Relaxed structures: Al0.9375Ga0.0625As0.1875Sb0.8125/GaAs0.0625Sb0.9375 on GaSb(001)

Each layer is strained to the substrate's lattice, and an alloy is one quasirandom cell.

A superlattice of the two layers (Al22As6Ga26Sb42), relaxed in r2SCAN:
96
Lattice="8.6394 0 0 0 8.6394 0 0 0 36.2479" pbc="T T T"
Al 0.021 4.318 0.675
Ga 4.297 4.314 0.689
Al 0.116 0.003 0.797
Al 4.207 0.006 0.816
As 2.154 0.007 2.245
Sb 6.488 0.007 2.221
Sb 2.159 4.315 2.235
Sb 6.478 4.314 2.225
Al 2.148 2.058 3.682
Al 2.161 6.583 3.658
Al 6.493 2.139 3.789
Al 6.481 6.501 3.765
Sb 0.038 2.126 5.319
Sb 4.283 2.12 5.263
Sb 0.039 6.516 5.261
Sb 4.284 6.518 5.254
Al 4.299 4.321 6.745
Al 0.022 4.35 6.793
Al 0.111 8.61 6.903
Al 4.213 8.636 6.861
Sb 2.183 4.341 8.323
Sb 6.457 4.35 8.315
As 2.186 8.611 8.321
Sb 6.459 8.616 8.308
Al 2.172 2.053 9.705
Al 6.476 2.146 9.814
Al 2.261 6.577 9.801
Al 6.359 6.504 9.908
Sb 0.041 2.12 11.294
Sb 4.287 2.139 11.303
Sb 0.026 6.516 11.284
As 4.275 6.519 11.298
Ga 4.286 4.424 12.7
Al 0.017 4.326 12.772
Al 4.222 8.539 12.786
Al 0.107 8.628 12.883
Sb 2.181 4.339 14.287
Sb 6.447 4.343 14.273
As 2.189 8.614 14.259
Sb 6.458 8.617 14.267
Al 2.193 2.04 15.679
Al 2.166 6.594 15.723
Al 6.445 2.138 15.799
Al 6.473 6.502 15.847
Sb 0.04 2.12 17.259
Sb 4.275 2.116 17.325
Sb 0.043 6.517 17.316
Sb 4.276 6.521 17.335
Ga 0.039 4.304 18.762
Ga 4.28 4.317 18.791
Ga 0.097 0.013 18.888
Ga 4.219 0.001 18.923
As 2.15 0.005 20.338
Sb 6.486 0.006 20.33
Sb 2.151 4.313 20.332
Sb 6.486 4.313 20.266
Ga 2.155 2.064 21.77
Ga 6.481 2.171 21.825
Ga 6.486 6.467 21.812
Ga 2.15 6.574 21.76
Sb 0.009 2.148 23.329
Sb 4.308 2.148 23.322
Sb 0.009 6.49 23.324
Sb 4.308 6.491 23.31
Ga 0.012 4.32 24.848
Ga 4.306 4.322 24.841
Ga 4.322 8.637 24.854
Ga 8.637 8.638 24.86
Sb 2.161 4.321 26.379
Sb 6.478 4.321 26.384
Sb 2.161 8.638 26.38
Sb 6.478 8.638 26.378
Ga 6.479 2.141 27.918
Ga 2.161 2.163 27.9
Ga 2.16 6.476 27.903
Ga 6.481 6.498 27.92
Sb 0.014 2.147 29.438
Sb 4.308 2.148 29.439
Sb 0.014 6.492 29.442
Sb 4.308 6.491 29.439
Ga 4.333 4.32 30.939
Ga 8.63 4.319 30.94
Ga 0.101 0.001 31.002
Ga 4.222 -0.001 30.997
Sb 2.163 4.32 32.427
As 2.166 8.638 32.429
Sb 6.477 8.638 32.43
Sb 6.48 4.32 32.49
Ga 2.17 2.068 33.854
Ga 2.169 6.572 33.858
Ga 6.479 2.125 33.982
Ga 6.479 6.513 33.985
Sb 0.045 2.118 35.439
Sb 0.045 6.521 35.444
Sb 4.283 2.125 35.455
Sb 4.284 6.516 35.463
